Relaxed point defects in Sc15Ga5Sn4 (Cmcm)

Each is one defect in a periodic cell, named by the atoms that it adds and removes. Nearby atoms may have rearranged, and its site needn't be the most stable one. Unless it was free, the lattice is the bulk crystal's, which may come from another functional.

One interstitial N atom (Ga10NSc30Sn8, net moment 0.2 μB), relaxed in r2SCAN with the lattice free:
49
Lattice="0 -8.1886 -0.003 7.112 4.0943 0.0015 14.2241 16.3839 18.1373" pbc="T T T"
Sc 2.543 -4.099 0.013
Sc 4.56 -0.005 0.014
Sc 5.338 -3.178 1.525
Ga 2.816 -1.653 1.533
Sn 7.108 -0.88 1.471
Sc 1.765 0.916 1.527
Sc 7.108 2.174 1.548
Ga 4.287 2.441 1.534
Sc 4.767 0.038 3.016
Sc 9.448 0.038 3.016
Sn 4.283 -2.478 4.582
Ga 7.108 0.807 4.556
Sc 5.476 3.046 4.563
Sc 8.74 3.046 4.563
Sn 9.932 5.711 4.585
Sc 7.108 6.074 4.559
Sc 4.802 0.04 6.111
Sc 9.413 0.04 6.111
Ga 9.932 2.439 7.547
Ga 11.396 6.533 7.549
Sc 7.108 2.175 7.575
Sc 8.876 5.017 7.598
Sc 12.451 9.111 7.6
Sn 7.108 7.311 7.687
Sc 11.637 4.08 9.106
Sc 9.69 8.175 9.107
Sn 14.22 4.917 10.533
Ga 9.956 5.749 10.648
Ga 11.372 9.844 10.649
Sc 8.762 3.218 10.756
Sc 12.566 7.312 10.758
Sc 14.22 10.026 10.757
N 14.22 8.209 12.108
Sc 11.868 12.255 12.086
Sc 16.571 12.255 12.086
Sc 14.22 6.334 13.44
Sc 12.656 9.175 13.426
Sc 15.784 9.175 13.426
Ga 14.22 11.499 13.562
Sn 11.364 6.543 13.653
Sn 17.075 14.732 13.656
Sc 11.937 12.22 15.155
Sc 16.503 12.22 15.155
Ga 17.047 9.835 16.631
Sc 14.22 10.098 16.636
Ga 18.505 13.929 16.632
Sc 19.553 11.352 16.653
Sn 14.22 13.16 16.722
Sc 15.998 15.447 16.655
